Relaxed structures: NbWMn4

Films of NbWMn4 with (10-10) faces were cut to different thicknesses. Each has the bulk's composition, and bare surfaces. The in-plane lattice was held at the bulk's, and all atoms relaxed.

The (10-10) surface of NbWMn4 (P-3m1), 4.1 Å film, spin-polarized, relaxed in PBEsol (doubtful):
12
Lattice="4.7028 0 0 0 7.7374 0 0 0 15.8003" pbc="T T F"
Mn 2.351 1.85 6.41
Nb 0 0.299 6.63
W 0 3.13 6.86
Mn 1.186 5.735 7.202
Mn 3.517 5.735 7.202
Mn 2.351 0 7.9
Mn 2.351 3.869 7.9
Mn 1.186 2.003 8.598
Mn 3.517 2.003 8.598
W 0 4.607 8.941
Nb 0 7.439 9.17
Mn 2.351 5.887 9.391

The (10-10) surface of NbWMn4 (P-3m1), 8.1 Å film, spin-polarized, relaxed in PBEsol:
24
Lattice="4.7028 0 0 0 7.7374 0 0 0 19.873" pbc="T T F"
Mn 2.351 2.042 6.304
Nb 0 0.505 6.63
W 0 3.395 6.912
Mn 1.095 5.814 7.238
Mn 3.608 5.814 7.238
Mn 2.351 7.704 7.74
Mn 2.351 3.973 7.82
Mn 1.205 1.931 8.561
Mn 3.498 1.931 8.561
W 0 4.339 9.344
Mn 2.351 5.786 9.32
Nb 0 7.227 9.29
W 2.351 3.398 10.529
Nb 2.351 0.511 10.583
Mn 0 1.952 10.553
Mn 1.147 5.806 11.312
Mn 3.556 5.806 11.312
Mn 0 0.034 12.133
Mn 0 3.764 12.053
Mn 1.256 1.923 12.635
Mn 3.447 1.923 12.635
W 2.351 4.343 12.961
Nb 2.351 7.232 13.243
Mn 0 5.695 13.569

The (10-10) surface of NbWMn4 (P-3m1), 12.2 Å film, relaxed in PBEsol (doubtful: the cells may be in different spin or electronic states, so their differences needn't come from the stated change):
36
Lattice="4.7028 0 0 0 7.7374 0 0 0 23.9457" pbc="T T F"
Nb 0 0.522 6.556
Mn 2.351 1.929 6.637
W 0 3.359 6.87
Mn 1.074 5.786 7.22
Mn 3.629 5.786 7.22
Mn 2.351 7.733 7.706
Mn 2.351 3.95 7.787
Mn 1.172 1.947 8.633
Mn 3.531 1.947 8.633
Nb 0 7.25 9.235
W 0 4.35 9.326
Mn 2.351 5.786 9.268
Nb 2.351 0.516 10.581
Mn 0 1.953 10.627
W 2.351 3.409 10.615
Mn 1.229 5.791 11.269
Mn 3.473 5.791 11.269
Mn 0 0 11.973
Mn 0 3.869 11.973
Mn 1.229 1.947 12.677
Mn 3.473 1.947 12.677
W 2.351 4.329 13.331
Mn 0 5.784 13.319
Nb 2.351 7.221 13.365
W 0 3.387 14.62
Nb 0 0.487 14.711
Mn 2.351 1.951 14.678
Mn 1.172 5.791 15.312
Mn 3.531 5.791 15.312
Mn 2.351 0.004 16.24
Mn 2.351 3.788 16.159
Mn 1.074 1.951 16.725
Mn 3.629 1.951 16.725
W 0 4.378 17.075
Mn 2.351 5.809 17.308
Nb 0 7.216 17.39
